Relaxed crystal structures

Ag2Mo3O9(SeO3) (P21/c), relaxed in r2SCAN:
{"group": "P2_1/c", "cell": {"a": 7.346, "b": 11.06, "c": 13.038, "beta": 108.07}, "sites": [["Ag", "4e", 0.217, 0.1015, 0.3081], ["Ag", "4e", 0.2544, 0.0715, 0.8183], ["Mo", "4e", 0.2045, 0.2473, 0.0572], ["Mo", "4e", 0.2039, 0.582, 0.0717], ["Mo", "4e", 0.2123, 0.5825, 0.5597], ["Se", "4e", 0.1543, 0.6929, 0.8087], ["O", "4e", 0.0728, 0.2317, 0.6892], ["O", "4e", 0.0868, 0.5952, 0.7012], ["O", "4e", 0.1136, 0.0802, 0.0543], ["O", "4e", 0.1237, 0.7482, 0.5388], ["O", "4e", 0.1336, 0.0828, 0.5329], ["O", "4e", 0.1292, 0.5828, 0.1858], ["O", "4e", 0.2175, 0.5872, 0.9093], ["O", "4e", 0.2691, 0.235, 0.9405], ["O", "4e", 0.2842, 0.5751, 0.4464], ["O", "4e", 0.4156, 0.2448, 0.1568], ["O", "4e", 0.4265, 0.5814, 0.6598], ["O", "4e", 0.4459, 0.5837, 0.1248]]}

PbSeO3 (P21/m), relaxed in r2SCAN:
{"group": "P2_1/m", "cell": {"a": 4.568, "b": 5.536, "c": 6.864, "beta": 113}, "sites": [["Pb", "2e", 0.3285, 0.25, 0.6981], ["Se", "2e", 0.0704, 0.25, 0.1607], ["O", "2e", 0.4118, 0.25, 0.1202], ["O", "4f", 0.1284, 0.0148, 0.3343]]}

Au2O(SeO3)2 (Pba2), relaxed in r2SCAN:
{"group": "Pba2", "cell": {"a": 6.352, "b": 11.443, "c": 4.402}, "sites": [["Au", "4c", 0.0345, 0.1507, 0], ["Se", "4c", 0.9409, 0.3537, 0.5156], ["O", "2a", 0, 0, 0.1971], ["O", "4c", 0.8638, 0.22, 0.3632], ["O", "4c", 0.0696, 0.3159, 0.8413], ["O", "4c", 0.2133, 0.087, 0.6629]]}

Pb5Ti6O15(SeO3)2 (R-3m), relaxed in r2SCAN:
{"group": "R-3m", "cell": {"a": 5.525, "c": 50.212}, "sites": [["Pb", "3a", 0, 0, 0], ["Pb", "6c", 0, 0, 0.2458], ["Pb", "6c", 0, 0, 0.3781], ["Ti", "6c", 0, 0, 0.07], ["Ti", "6c", 0, 0, 0.3105], ["Ti", "6c", 0, 0, 0.4458], ["Se", "6c", 0, 0, 0.1822], ["O", "9e", 0.5, 0, 0], ["O", "18h", 0.1583, 0.8417, 0.1975], ["O", "18h", 0.1621, 0.8379, 0.5762], ["O", "18h", 0.1666, 0.8334, 0.7124]]}

Cd2Ta2O6Se (Fd-3m), relaxed in r2SCAN:
{"group": "Fd-3m", "origin": 2, "cell": {"a": 10.779}, "sites": [["Cd", "16d", 0.5, 0.5, 0.5], ["Ta", "16c", 0, 0, 0], ["O", "48f", 0.3101, 0.125, 0.125], ["Se", "8b", 0.375, 0.375, 0.375]]}

Hg2Nb2O6Se (Fd-3m), relaxed in r2SCAN:
{"group": "Fd-3m", "origin": 2, "cell": {"a": 10.841}, "sites": [["Hg", "16d", 0.5, 0.5, 0.5], ["Nb", "16c", 0, 0, 0], ["O", "48f", 0.3081, 0.125, 0.125], ["Se", "8b", 0.375, 0.375, 0.375]]}

Hg6Nb6O19Se2 (I41/amd), relaxed in r2SCAN:
{"group": "I4_1/amd", "origin": 1, "cell": {"a": 7.567, "c": 32.091}, "sites": [["Hg", "16h", 0, 0.2718, 0.288], ["Hg", "8d", 0, 0.25, 0.625], ["Nb", "8c", 0, 0.25, 0.125], ["Nb", "16h", 0, 0.2511, 0.4583], ["Se", "8e", 0, 0, 0.3279], ["O", "4a", 0, 0, 0], ["O", "8e", 0, 0, 0.1027], ["O", "8e", 0, 0, 0.4396], ["O", "8e", 0, 0, 0.2277], ["O", "16g", 0.3095, 0.3095, 0], ["O", "32i", 0.3178, 0.3161, 0.3337]]}

Cd6Nb6O19Se2 (I-42d), relaxed in r2SCAN:
{"group": "I-42d", "cell": {"a": 7.548, "c": 32.247}, "sites": [["Cd", "16e", 0.0618, 0.2843, 0.2898], ["Cd", "8d", 0.4418, 0.25, 0.125], ["Nb", "8d", -0.0208, 0.25, 0.125], ["Nb", "16e", -0.0234, 0.2507, 0.4587], ["Se", "8c", 0, 0, 0.3271], ["O", "4a", 0, 0, 0], ["O", "8c", 0, 0, 0.1023], ["O", "8c", 0, 0, 0.4402], ["O", "8c", 0, 0, 0.2265], ["O", "16e", 0.3078, 0.3076, -0.0006], ["O", "16e", 0.3136, 0.3184, 0.3326], ["O", "16e", 0.6802, 0.3122, 0.335]]}

Hg3Nb3O9Se (I-42d), relaxed in r2SCAN:
{"group": "I-42d", "cell": {"a": 7.514, "c": 32.096}, "sites": [["Hg", "16e", 0.0503, 0.3108, 0.2833], ["Hg", "8d", 0.4903, 0.25, 0.125], ["Nb", "8d", -0.0139, 0.25, 0.125], ["Nb", "16e", -0.0198, 0.2512, 0.4579], ["Se", "8c", 0, 0, 0.3232], ["O", "8c", 0, 0, 0.1036], ["O", "8c", 0, 0, 0.4398], ["O", "8c", 0, 0, 0.2268], ["O", "16e", 0.3084, 0.3101, -0.0005], ["O", "16e", 0.3092, 0.3176, 0.3321], ["O", "16e", 0.6807, 0.315, 0.3346]]}

Cu2W2O6Se (Fd-3m), relaxed in r2SCAN:
{"group": "Fd-3m", "origin": 2, "cell": {"a": 10.397}, "sites": [["Cu", "16d", 0.5, 0.5, 0.5], ["W", "16c", 0, 0, 0], ["O", "48f", 0.3059, 0.125, 0.125], ["Se", "8b", 0.375, 0.375, 0.375]]}

Hg2Nb2O6Se (I-42d), relaxed in r2SCAN:
{"group": "I-42d", "cell": {"a": 7.654, "c": 11.072}, "sites": [["Hg", "8d", 0.0684, 0.25, 0.125], ["Nb", "8d", 0.527, 0.25, 0.125], ["Se", "4a", 0, 0, 0], ["O", "8c", 0, 0, 0.3227], ["O", "16e", 0.3178, 0.3154, -0.0013]]}

Hg8Nb8O25Se3 (P-4), relaxed in r2SCAN:
{"group": "P-4", "cell": {"a": 7.589, "c": 10.86}, "sites": [["Hg", "4h", 0.0428, 0.2224, 0.116], ["Hg", "4h", 0.2426, 0.5435, 0.3698], ["Nb", "4h", 0.5229, 0.249, 0.1244], ["Nb", "4h", 0.2507, 0.0228, 0.3746], ["Se", "1d", 0.5, 0.5, 0.5], ["Se", "2g", 0, 0.5, 0.2268], ["O", "1a", 0, 0, 0], ["O", "2e", 0, 0, 0.3104], ["O", "2f", 0.5, 0.5, 0.8236], ["O", "2g", 0, 0.5, 0.569], ["O", "2g", 0, 0.5, 0.9294], ["O", "4h", 0.3109, 0.3084, 0.9996], ["O", "4h", 0.8156, 0.8185, 0.5014], ["O", "4h", 0.1846, 0.317, 0.7492], ["O", "4h", 0.6851, 0.8151, 0.2495]]}

Hg2Nb2O6Se (C2), relaxed in r2SCAN:
{"group": "C2", "cell": {"a": 13.262, "b": 7.819, "c": 7.621, "beta": 124.36}, "sites": [["Hg", "2a", 0, 0, 0], ["Hg", "2b", 0, 0.1473, 0.5], ["Hg", "4c", 0.2482, 0.7872, 0.9382], ["Nb", "2a", 0, 0.5333, 0], ["Nb", "2b", 0, 0.5826, 0.5], ["Nb", "4c", 0.2422, 0.8307, 0.4702], ["O", "4c", 0.0533, 0.5628, 0.8027], ["O", "4c", 0.1249, 0.3787, 0.19], ["O", "4c", 0.1246, 0.3803, 0.5578], ["O", "4c", 0.1264, 0.7387, 0.5582], ["O", "4c", 0.1272, 0.7421, 0.1952], ["O", "4c", 0.191, 0.0547, 0.4393], ["Se", "4c", 0.1258, 0.0432, 0.8664]]}
